Relaxed crystal structures

La2Sc3Ni5 (P63/mmc), relaxed in r2SCAN:
{"group": "P6_3/mmc", "cell": {"a": 4.442, "c": 23.599}, "sites": [["La", "4e", 0, 0, 0.1389], ["Sc", "2c", "1/3", "2/3", 0.25], ["Sc", "4f", "1/3", "2/3", 0.0397], ["Ni", "2a", 0, 0, 0], ["Ni", "2b", 0, 0, 0.25], ["Ni", "2d", "1/3", "2/3", 0.75], ["Ni", "4f", "1/3", "2/3", 0.5668]]}

La2Sc3Ni5 (Pmm2), relaxed in r2SCAN:
{"group": "Pmm2", "cell": {"a": 4.482, "b": 4.513, "c": 18.141}, "sites": [["Sc", "1c", 0.5, 0, 0], ["Sc", "1b", 0, 0.5, -0.0003], ["Ni", "1a", 0, 0, 0.0851], ["Ni", "1d", 0.5, 0.5, 0.089], ["Sc", "1c", 0.5, 0, 0.1711], ["Sc", "1b", 0, 0.5, 0.1705], ["Ni", "1a", 0, 0, 0.2548], ["Ni", "1d", 0.5, 0.5, 0.2553], ["Sc", "1c", 0.5, 0, 0.3421], ["Sc", "1b", 0, 0.5, 0.3405], ["Ni", "1a", 0, 0, 0.4211], ["Ni", "1d", 0.5, 0.5, 0.422], ["Ni", "1c", 0.5, 0, 0.4845], ["La", "1b", 0, 0.5, 0.5251], ["La", "1c", 0.5, 0, 0.6206], ["Ni", "1b", 0, 0.5, 0.6732], ["Ni", "1a", 0, 0, 0.7165], ["La", "1d", 0.5, 0.5, 0.7747], ["La", "1a", 0, 0, 0.8578], ["Ni", "1d", 0.5, 0.5, 0.9228]]}

LaNi (Cmcm), relaxed in r2SCAN:
{"group": "Cmcm", "cell": {"a": 4.445, "b": 8.716, "c": 4.648}, "sites": [["La", "4c", 0, 0.1558, 0.25], ["Ni", "4c", 0, 0.4613, 0.25]]}

La2Sc3Ni5 (P4/nmm), relaxed in r2SCAN:
{"group": "P4/nmm", "origin": 1, "cell": {"a": 4.46, "c": 18.856}, "sites": [["Sc", "2c", 0, 0.5, 0.0005], ["Sc", "2c", 0, 0.5, 0.1674], ["Sc", "2c", 0, 0.5, 0.8351], ["Ni", "4f", 0, 0, 0.0824], ["Ni", "4f", 0, 0, 0.2447], ["Ni", "2c", 0, 0.5, 0.3089], ["La", "2c", 0, 0.5, 0.658], ["La", "2c", 0, 0.5, 0.4379]]}

La2Sc3Ni5 (Pmmn), relaxed in r2SCAN:
{"group": "Pmmn", "origin": 1, "cell": {"a": 4.34, "b": 4.463, "c": 19.456}, "sites": [["Sc", "2b", 0, 0.5, 0.0001], ["Sc", "2b", 0, 0.5, 0.1612], ["Sc", "2b", 0, 0.5, 0.839], ["Ni", "2a", 0, 0, 0.0807], ["Ni", "2a", 0, 0, 0.9186], ["Ni", "2a", 0, 0, 0.2384], ["La", "2a", 0, 0, 0.6913], ["Ni", "2a", 0, 0, 0.357], ["Ni", "2b", 0, 0.5, 0.4079], ["La", "2b", 0, 0.5, 0.5456]]}

La2Sc3Ni5 (Pmm2), relaxed in r2SCAN:
{"group": "Pmm2", "cell": {"a": 4.438, "b": 4.515, "c": 73.071}, "sites": [["Sc", "1c", 0.5, 0, 0], ["Sc", "1b", 0, 0.5, 0], ["Sc", "1c", 0.5, 0, 0.0427], ["Sc", "1b", 0, 0.5, 0.0428], ["Sc", "1c", 0.5, 0, 0.0855], ["Sc", "1b", 0, 0.5, 0.0855], ["Sc", "1c", 0.5, 0, 0.1284], ["Sc", "1b", 0, 0.5, 0.1284], ["Sc", "1c", 0.5, 0, 0.1713], ["Sc", "1b", 0, 0.5, 0.1713], ["Sc", "1c", 0.5, 0, 0.2141], ["Sc", "1b", 0, 0.5, 0.2141], ["Sc", "1c", 0.5, 0, 0.2569], ["Sc", "1b", 0, 0.5, 0.2569], ["Sc", "1c", 0.5, 0, 0.2998], ["Sc", "1b", 0, 0.5, 0.2998], ["Sc", "1c", 0.5, 0, 0.3427], ["Sc", "1b", 0, 0.5, 0.3427], ["Sc", "1c", 0.5, 0, 0.3856], ["Sc", "1b", 0, 0.5, 0.3856], ["Sc", "1c", 0.5, 0, 0.4285], ["Sc", "1b", 0, 0.5, 0.4283], ["Sc", "1c", 0.5, 0, 0.4713], ["Sc", "1b", 0, 0.5, 0.4709], ["Ni", "1a", 0, 0, 0.0211], ["Ni", "1d", 0.5, 0.5, 0.0222], ["Ni", "1a", 0, 0, 0.0639], ["Ni", "1d", 0.5, 0.5, 0.064], ["Ni", "1a", 0, 0, 0.1068], ["Ni", "1d", 0.5, 0.5, 0.1067], ["Ni", "1a", 0, 0, 0.1499], ["Ni", "1d", 0.5, 0.5, 0.1498], ["Ni", "1a", 0, 0, 0.1928], ["Ni", "1d", 0.5, 0.5, 0.1928], ["Ni", "1a", 0, 0, 0.2356], ["Ni", "1d", 0.5, 0.5, 0.2356], ["Ni", "1a", 0, 0, 0.2783], ["Ni", "1d", 0.5, 0.5, 0.2783], ["Ni", "1a", 0, 0, 0.3211], ["Ni", "1d", 0.5, 0.5, 0.3211], ["Ni", "1a", 0, 0, 0.3641], ["Ni", "1d", 0.5, 0.5, 0.3642], ["Ni", "1a", 0, 0, 0.4072], ["Ni", "1d", 0.5, 0.5, 0.4071], ["Ni", "1a", 0, 0, 0.4497], ["Ni", "1d", 0.5, 0.5, 0.4496], ["Ni", "1a", 0, 0, 0.491], ["Ni", "1d", 0.5, 0.5, 0.4915], ["Ni", "1c", 0.5, 0, 0.507], ["La", "1b", 0, 0.5, 0.517], ["La", "1c", 0.5, 0, 0.5409], ["Ni", "1b", 0, 0.5, 0.5544], ["Ni", "1a", 0, 0, 0.5654], ["La", "1d", 0.5, 0.5, 0.5788], ["La", "1a", 0, 0, 0.6019], ["Ni", "1d", 0.5, 0.5, 0.6152], ["Ni", "1c", 0.5, 0, 0.6261], ["La", "1b", 0, 0.5, 0.6395], ["La", "1c", 0.5, 0, 0.6625], ["Ni", "1b", 0, 0.5, 0.676], ["Ni", "1a", 0, 0, 0.6867], ["La", "1d", 0.5, 0.5, 0.7002], ["La", "1a", 0, 0, 0.7233], ["Ni", "1d", 0.5, 0.5, 0.7367], ["Ni", "1c", 0.5, 0, 0.7475], ["La", "1b", 0, 0.5, 0.7609], ["La", "1c", 0.5, 0, 0.784], ["Ni", "1b", 0, 0.5, 0.7974], ["Ni", "1a", 0, 0, 0.8082], ["La", "1d", 0.5, 0.5, 0.8217], ["La", "1a", 0, 0, 0.8446], ["Ni", "1d", 0.5, 0.5, 0.8583], ["Ni", "1c", 0.5, 0, 0.8692], ["La", "1b", 0, 0.5, 0.8823], ["La", "1c", 0.5, 0, 0.9058], ["Ni", "1b", 0, 0.5, 0.9182], ["Ni", "1a", 0, 0, 0.9292], ["La", "1d", 0.5, 0.5, 0.9439], ["La", "1a", 0, 0, 0.9646], ["Ni", "1d", 0.5, 0.5, 0.9807]]}

La2Sc3Ni5 (Cmcm), relaxed in r2SCAN:
{"group": "Cmcm", "cell": {"a": 17.676, "b": 9.862, "c": 4.289}, "sites": [["Sc", "4c", 0, 0.1242, 0.25], ["Sc", "8g", 0.1983, 0.1321, 0.25], ["La", "8g", 0.3939, 0.1492, 0.25], ["Ni", "4c", 0, 0.4171, 0.25], ["Ni", "8g", 0.2193, 0.4159, 0.25], ["Ni", "8g", 0.3991, 0.4328, 0.25]]}

La2Sc3Ni5 (P4/nmm), relaxed in r2SCAN:
{"group": "P4/nmm", "origin": 1, "cell": {"a": 4.472, "c": 18.483}, "sites": [["Sc", "2a", 0, 0, 0], ["Sc", "4f", 0, 0, 0.1684], ["Ni", "2c", 0, 0.5, 0.0807], ["Ni", "2c", 0, 0.5, 0.9148], ["Ni", "2c", 0, 0.5, 0.2471], ["La", "2c", 0, 0.5, 0.6909], ["La", "2c", 0, 0.5, 0.4003], ["Ni", "2c", 0, 0.5, 0.5607], ["Ni", "2b", 0, 0, 0.5]]}

La2Sc3Ni5 (P21/m), relaxed in r2SCAN:
{"group": "P2_1/m", "cell": {"a": 5.476, "b": 4.451, "c": 30.303, "beta": 91.36}, "sites": [["La", "2e", 0.1201, 0.25, 0.4219], ["La", "2e", 0.3549, 0.25, 0.5434], ["La", "2e", 0.6084, 0.25, 0.6628], ["La", "2e", 0.8523, 0.25, 0.2948], ["Sc", "2e", 0.1522, 0.25, 0.8525], ["Sc", "2e", 0.181, 0.25, 0.1064], ["Sc", "2e", 0.4918, 0.25, 0.9368], ["Sc", "2e", 0.5312, 0.25, 0.1908], ["Sc", "2e", 0.8123, 0.25, 0.7702], ["Sc", "2e", 0.8374, 0.25, 0.0212], ["Ni", "2e", 0.0229, 0.25, 0.1901], ["Ni", "2e", 0.1206, 0.25, 0.6299], ["Ni", "2e", 0.3176, 0.25, 0.7692], ["Ni", "2e", 0.3374, 0.25, 0.0212], ["Ni", "2e", 0.3508, 0.25, 0.2685], ["Ni", "2e", 0.6365, 0.25, 0.388], ["Ni", "2e", 0.6528, 0.25, 0.8519], ["Ni", "2e", 0.6811, 0.25, 0.1053], ["Ni", "2e", 0.871, 0.25, 0.5097], ["Ni", "2e", 0.9896, 0.25, 0.9364]]}

La2Sc3Ni5 (P21/m), no spin, relaxed in r2SCAN:
{"group": "P2_1/m", "cell": {"a": 5.484, "b": 4.455, "c": 60.283, "beta": 91.07}, "sites": [["Sc", "2e", 0.796, 0.25, 0.7572], ["Sc", "2e", 0.1337, 0.25, 0.7985], ["Sc", "2e", 0.4698, 0.25, 0.8409], ["Sc", "2e", 0.8103, 0.25, 0.8832], ["Sc", "2e", 0.1532, 0.25, 0.9257], ["Sc", "2e", 0.4947, 0.25, 0.9682], ["Sc", "2e", 0.8351, 0.25, 0.0106], ["Sc", "2e", 0.1759, 0.25, 0.0531], ["Sc", "2e", 0.5181, 0.25, 0.0956], ["Sc", "2e", 0.8614, 0.25, 0.138], ["Sc", "2e", 0.2007, 0.25, 0.1808], ["Sc", "2e", 0.5484, 0.25, 0.2232], ["Ni", "2e", 0.3017, 0.25, 0.7567], ["Ni", "2e", 0.6345, 0.25, 0.7983], ["Ni", "2e", 0.9672, 0.25, 0.8407], ["Ni", "2e", 0.3093, 0.25, 0.8831], ["Ni", "2e", 0.6531, 0.25, 0.9257], ["Ni", "2e", 0.995, 0.25, 0.9682], ["Ni", "2e", 0.3349, 0.25, 0.0106], ["Ni", "2e", 0.6754, 0.25, 0.053], ["Ni", "2e", 0.0179, 0.25, 0.0956], ["Ni", "2e", 0.3616, 0.25, 0.1381], ["Ni", "2e", 0.7009, 0.25, 0.1803], ["Ni", "2e", 0.0401, 0.25, 0.2228], ["Ni", "2e", 0.3662, 0.25, 0.2621], ["Ni", "2e", 0.6493, 0.25, 0.3222], ["Ni", "2e", 0.8858, 0.25, 0.3828], ["Ni", "2e", 0.1294, 0.25, 0.4436], ["Ni", "2e", 0.3716, 0.25, 0.5045], ["Ni", "2e", 0.6169, 0.25, 0.5653], ["Ni", "2e", 0.8552, 0.25, 0.6267], ["Ni", "2e", 0.1073, 0.25, 0.6868], ["La", "2e", 0.8677, 0.25, 0.2754], ["La", "2e", 0.1342, 0.25, 0.3391], ["La", "2e", 0.372, 0.25, 0.4002], ["La", "2e", 0.6175, 0.25, 0.4611], ["La", "2e", 0.8596, 0.25, 0.522], ["La", "2e", 0.104, 0.25, 0.583], ["La", "2e", 0.3423, 0.25, 0.6435], ["La", "2e", 0.5939, 0.25, 0.7034]]}

LaNi (P63/mmc), relaxed in r2SCAN:
{"group": "P6_3/mmc", "cell": {"a": 4.624, "c": 4.971}, "sites": [["Ni", "2a", 0, 0, 0], ["La", "2c", "1/3", "2/3", 0.25]]}
